Relaxed surfaces of ScSbS3 (R3c)

Miller indices refer to the conventional cell with roughly a = 6.6 Å, c = 18.2 Å. A slab's termination, or an adsorbate's site, needn't be the most stable one. Unless it was free, the lattice is the bulk crystal's, which may come from another functional.

A (01-12) slab (18 S, 6 Sb and 6 Sc atoms), relaxed in r2SCAN with the first 10 atoms held:
30
Lattice="6.8552 0 0 0 7.2081 0 0 0 27.6612" pbc="T T F"
S 6.165 0.264 12.412
S 4.117 3.868 12.412
Sb 3.428 1.518 13.099
Sb 0 5.122 13.099
S 1.467 2.66 14.251
S 1.96 6.264 14.251
Sc 0 0.694 14.926
Sc 3.428 4.298 14.926
S 4.698 2.004 15.249
S 5.585 5.608 15.249
S 2.466 3.591 7.587
S 0.962 7.195 7.587
Sb 3.177 0.86 8.241
Sb 0.251 4.464 8.241
S 5.616 2.589 9.411
S 4.667 6.193 9.411
Sc 6.847 0.436 9.855
Sc 3.436 4.04 9.855
S 2.255 1.645 10.427
S 1.173 5.249 10.427
S 0.783 0.469 17.383
S 2.645 4.073 17.383
Sb 3.522 1.731 18.05
Sb 6.761 5.335 18.05
S 5.4 2.931 19.348
S 4.883 6.535 19.348
Sc 0.168 0.95 19.668
Sc 3.26 4.554 19.668
S 2.238 2.218 20.265
S 1.189 5.822 20.265

A (01-15) slab (24 S, 8 Sb and 8 Sc atoms), relaxed in r2SCAN with the first 15 atoms held:
40
Lattice="6.8552 0 0 3.4276 11.5843 0 0 0 26.5596" pbc="T T F"
S 4.117 6.834 11.169
S 5.585 0.677 11.391
Sc 6.855 2.889 12.081
S 1.467 4.955 12.313
Sb 6.855 7.672 12.327
S 6.165 10.091 12.713
S 4.698 3.934 12.935
Sc 3.428 6.145 13.625
S 8.815 8.211 13.857
Sb 3.428 10.929 13.871
S 0.69 1.763 14.257
S 5.585 7.191 14.479
Sc 6.855 9.402 15.168
Sb 3.428 2.601 15.415
S 8.323 11.468 15.401
S 5.526 6.913 7.707
Sb 6.537 9.185 7.675
S 4.116 0.572 8.219
S 2.166 5.728 8.358
Sb 6.291 1.208 9.071
Sc 3.485 7.692 9.052
S 4.755 10.059 9.086
Sc 7.042 6.098 9.586
S 7.998 8.793 9.637
S 6.039 3.726 9.688
Sc 6.77 11.363 10.494
Sb 3.387 4.103 10.797
S 2.056 1.802 10.971
S 2.624 5.015 15.706
S 4.571 10.328 16.055
Sc 6.848 1.127 16.815
S 5.387 3.198 16.986
S 7.631 8.572 17.391
S 2.263 2.022 17.523
Sb 6.729 5.781 17.521
Sc 3.278 4.457 18.067
Sb 3.05 9.316 18.063
S 4.751 6.263 18.818
S 9.48 11.507 18.822
S 8.143 5.125 19.324
